Relaxed point defects in MnFe4Ga (P-1)

Each is one defect in a periodic cell, named by the atoms that it adds and removes. Nearby atoms may have rearranged, and its site needn't be the most stable one. Unless it was free, the lattice is the bulk crystal's, which may come from another functional.

One Mn vacancy (Fe40Ga10Mn9, net moment 135.4 μB), relaxed in r2SCAN:
59
Lattice="-0.5993 -7.6808 5.6227 -7.4329 2.1822 -5.674 0.7763 -8.7592 -5.6501" pbc="T T T"
Fe -4.485 -7.975 -8.053
Fe -5.192 -5.411 -8.045
Ga -6.969 -8.785 -7.271
Fe -2.952 -6.167 -7.153
Mn -4.822 -9.728 -6.136
Fe -5.624 -6.918 -6.089
Mn -6.466 -4.309 -6.125
Fe -7.329 -1.421 -6.141
Fe -2.509 -10.552 -5.177
Mn -3.326 -7.745 -5.178
Fe -4.189 -5.12 -5.17
Mn -5.06 -2.266 -5.2
Fe -6.605 -13.301 -5.095
Fe -5.912 0.359 -5.126
Ga -4.309 -14.053 -4.212
Fe -5.232 -11.397 -4.211
Ga -6.021 -8.61 -4.161
Fe -6.892 -5.864 -4.168
Fe -0.313 -11.253 -4.127
Ga -1.028 -8.66 -4.102
Fe -2.021 -5.852 -4.146
Ga -2.849 -3.125 -4.147
Fe -2.973 -12.151 -3.287
Fe -3.836 -9.47 -3.331
Fe -4.678 -6.672 -3.26
Fe 0.188 -6.655 -3.304
Fe -5.491 -3.997 -3.311
Fe -0.629 -3.957 -3.327
Fe -6.354 -1.243 -3.271
Fe -0.881 -12.979 -2.38
Fe -6.624 -10.263 -2.37
Fe -2.566 -7.562 -2.405
Fe -7.453 -7.539 -2.415
Fe -4.277 -2.058 -2.374
Fe -1.822 -10.236 -2.313
Fe -3.444 -4.753 -2.323
Ga -4.432 -11.114 -1.519
Fe -5.249 -8.361 -1.512
Fe -0.334 -8.377 -1.546
Ga -6.153 -5.6 -1.452
Ga -1.228 -5.605 -1.522
Fe -2.051 -2.856 -1.508
Ga -2.969 -0.098 -1.526
Fe -6.921 -2.937 -1.449
Fe -1.347 -14.622 -0.462
Mn -2.222 -11.971 -0.456
Fe -3.077 -9.098 -0.479
Mn -3.886 -6.492 -0.48
Fe -4.731 -3.616 -0.497
Mn -0.731 -0.957 -0.492
Fe 0.065 -12.744 0.448
Mn -0.771 -9.931 0.403
Fe -1.609 -7.3 0.444
Mn -2.452 -4.439 0.427
Fe -4.33 -8.049 1.474
Ga -0.253 -5.333 1.49
Fe -2.103 -8.865 2.338
Fe -2.898 -6.164 2.293
Fe -0.883 -6.95 3.291

One Fe vacancy (Fe39Ga10Mn10, net moment 136.1 μB), relaxed in r2SCAN:
59
Lattice="-0.5993 -7.6808 5.6227 -7.4329 2.1822 -5.674 0.7763 -8.7592 -5.6501" pbc="T T T"
Fe -4.476 -7.989 -8.081
Fe -5.177 -5.415 -8.059
Ga -6.956 -8.799 -7.283
Fe -2.94 -6.18 -7.167
Mn -4.802 -9.747 -6.16
Fe -7.321 -1.441 -6.151
Fe -5.611 -6.927 -6.113
Mn -6.463 -4.314 -6.143
Fe -2.496 -10.568 -5.189
Mn -3.316 -7.762 -5.197
Fe -4.184 -5.134 -5.194
Mn -5.048 -2.273 -5.219
Fe -5.902 0.337 -5.152
Mn -6.56 -13.38 -5.102
Ga -4.252 -14.074 -4.207
Fe -5.202 -11.383 -4.206
Ga -6.012 -8.633 -4.191
Fe -6.875 -5.883 -4.189
Fe -2.023 -5.861 -4.164
Ga -2.842 -3.14 -4.169
Fe -0.299 -11.266 -4.145
Ga -1.006 -8.66 -4.121
Fe -2.96 -12.152 -3.291
Fe -3.822 -9.477 -3.344
Fe -4.658 -6.698 -3.292
Fe 0.175 -6.623 -3.287
Fe -5.485 -4.01 -3.337
Fe -0.628 -3.969 -3.344
Fe -6.348 -1.258 -3.29
Fe -0.865 -12.99 -2.394
Fe -6.614 -10.259 -2.377
Fe -7.439 -7.564 -2.44
Fe -2.549 -7.569 -2.419
Fe -4.27 -2.081 -2.4
Fe -1.806 -10.242 -2.329
Fe -3.447 -4.769 -2.348
Fe -0.316 -8.382 -1.564
Ga -4.423 -11.119 -1.531
Fe -5.231 -8.369 -1.53
Ga -6.112 -5.637 -1.5
Ga -1.246 -5.601 -1.514
Fe -6.902 -2.941 -1.486
Fe -2.056 -2.887 -1.525
Ga -2.971 -0.12 -1.546
Fe -1.357 -14.625 -0.491
Mn -2.209 -11.981 -0.474
Fe -3.064 -9.108 -0.496
Mn -3.868 -6.503 -0.493
Fe -4.729 -3.632 -0.505
Mn -0.741 -1.012 -0.53
Fe 0.076 -12.795 0.437
Mn -0.762 -9.94 0.384
Fe -1.595 -7.315 0.436
Mn -2.446 -4.448 0.434
Fe -4.307 -8.064 1.459
Ga -0.246 -5.349 1.478
Fe -2.091 -8.886 2.325
Fe -2.869 -6.188 2.292
Fe -0.858 -6.968 3.288

One Ga vacancy (Fe40Ga9Mn10, net moment 139.5 μB), relaxed in r2SCAN:
59
Lattice="-0.5993 -7.6808 5.6227 -7.4329 2.1822 -5.674 0.7763 -8.7592 -5.6501" pbc="T T T"
Fe -6.395 -7.293 -9.009
Fe -4.357 -8.068 -7.997
Fe -5.197 -5.339 -8.036
Ga -7.004 -8.936 -7.176
Fe -2.96 -6.167 -7.184
Fe -5.642 -6.932 -6.164
Mn -6.635 -4.255 -6.233
Mn -4.784 -9.793 -6.129
Mn -6.571 -13.196 -5.195
Fe -2.504 -10.581 -5.191
Mn -3.374 -7.74 -5.237
Fe -4.228 -5.118 -5.224
Mn -5.065 -2.321 -5.247
Fe -5.887 0.32 -5.183
Ga -4.38 -14.101 -4.169
Fe -5.172 -11.352 -4.186
Fe -0.346 -11.379 -4.189
Ga -5.955 -8.585 -4.2
Fe -6.874 -5.88 -4.208
Fe -2.041 -5.876 -4.21
Ga -2.837 -3.159 -4.157
Ga -1.178 -8.585 -4.134
Fe -2.949 -12.197 -3.366
Fe -3.774 -9.439 -3.339
Fe -4.635 -6.649 -3.283
Fe -5.45 -4.033 -3.319
Fe -6.34 -1.235 -3.299
Fe 0.089 -6.619 -3.157
Fe -0.682 -4.085 -3.184
Fe -0.902 -13.048 -2.412
Fe -1.77 -10.272 -2.361
Fe -6.541 -10.23 -2.406
Fe -7.446 -7.572 -2.432
Fe -4.268 -2.105 -2.395
Fe -2.471 -7.386 -2.279
Fe -3.25 -4.828 -2.27
Ga -4.37 -11.12 -1.57
Fe -0.362 -8.453 -1.498
Fe -5.214 -8.365 -1.535
Ga -6.148 -5.635 -1.502
Fe -6.903 -2.914 -1.527
Fe -2.052 -2.805 -1.504
Ga -2.921 -0.143 -1.525
Fe 0.086 -3.674 -0.553
Fe -1.392 -14.593 -0.509
Mn -2.203 -11.987 -0.487
Fe -3.048 -9.138 -0.505
Fe -4.707 -3.654 -0.498
Mn -3.969 -6.508 -0.433
Mn -0.703 -0.981 -0.434
Mn -2.37 -4.557 0.271
Fe -1.628 -7.326 0.38
Fe 0.055 -12.798 0.502
Mn -0.783 -9.998 0.479
Fe -4.318 -8.111 1.462
Ga -0.233 -5.352 1.473
Fe -2.088 -8.879 2.33
Fe -2.916 -6.189 2.257
Fe -0.881 -6.969 3.282
